Relaxed point defects in KSr3Ba12Ir8Ta8O48 (F-43m)

Each is one defect in a periodic cell, named by the atoms that it adds and removes. Nearby atoms may have rearranged, and its site needn't be the most stable one. Unless it was free, the lattice is the bulk crystal's, which may come from another functional.

One O vacancy (Ba12Ir8KO47Sr3Ta8), relaxed in PBEsol:
79
Lattice="-8.0245 0 8.0245 0 -8.0245 8.0245 16.049 16.049 -16.049" pbc="T T T"
K 16.031 16.031 -16.025
Ir 14.045 14.045 -14.033
Sr 12.026 12.026 -12.017
O 12.019 10.051 -10.051
O 10.051 12.019 -10.051
Ir 14.046 10.033 -10.024
Ir 10.033 14.046 -10.024
O 10.004 10.004 -8.125
Sr 8.077 8.077 -8.016
Ba 12.029 8.059 -8.006
Ba 8.059 12.029 -8.006
Ba 12.001 12.001 -7.984
Ir 6.022 6.022 -6.006
O 8.051 6.048 -6.028
Ta 10.033 6.033 -5.996
O 12.017 6.007 -6
O 6.048 8.051 -6.028
Ta 6.033 10.033 -5.996
O 6.007 12.017 -6
O 10.022 8.012 -5.907
O 8.012 10.022 -5.907
Ir 10.037 10.037 -5.719
Ba 8.015 4.011 -4
Sr 4.053 4.053 -4.011
O 5.992 5.992 -3.977
O 10.057 5.964 -4.02
Ba 4.011 8.015 -4
Ba 7.999 7.999 -3.98
O 5.964 10.057 -4.02
Ir 6.013 2.007 -2.003
O 5.994 4.034 -2.016
Ir 2.007 6.013 -2.003
O 4.034 5.994 -2.016
Ta 6.03 6.03 -1.975
O 7.997 5.994 -2.012
O 5.994 7.997 -2.012
Ta 1.998 1.998 -1.922
Ba 4.018 -0.025 0.027
O 2.027 2.027 -0.041
O 6.072 1.985 0.043
Ba -0.025 4.018 0.027
Ba 4.035 4.035 0.004
O 5.996 5.996 -0.012
O 1.985 6.072 0.043
O 0.028 -2.031 2.035
Ta 1.998 -2.003 2.022
O 3.998 -2.033 2.041
O -2.031 0.028 2.035
O 2.034 -0.029 2.026
Ta -2.003 1.998 2.022
O -0.029 2.034 2.026
Ir 2.009 2.009 2.006
O 4.044 2.023 2.009
O -2.033 3.998 2.041
O 2.023 4.044 2.009
Ba -0.009 -3.984 4.023
O 2.03 -1.993 4.008
Ba -3.984 -0.009 4.023
Ba 0.005 0.005 3.997
O -1.993 2.03 4.008
O 2.029 2.029 4.006
O -2.024 -2.024 4.051
O 2.037 -4.059 5.925
O -4.059 2.037 5.925
O -2.023 -3.986 6.022
O -3.986 -2.023 6.022
Ta -2.004 -2.004 6.039
O 1.987 0.016 6.027
O 0.016 1.987 6.027
Ta 2.005 2.005 6.017
O -0.026 -1.988 6.051
O -1.988 -0.026 6.051
O -1.988 -1.988 8.015
O -2.047 -5.991 8.072
O -5.991 -2.047 8.072
O -3.994 -5.988 10.177
O -5.988 -3.994 10.177
O -5.996 -7.974 13.972
O -7.974 -5.996 13.972
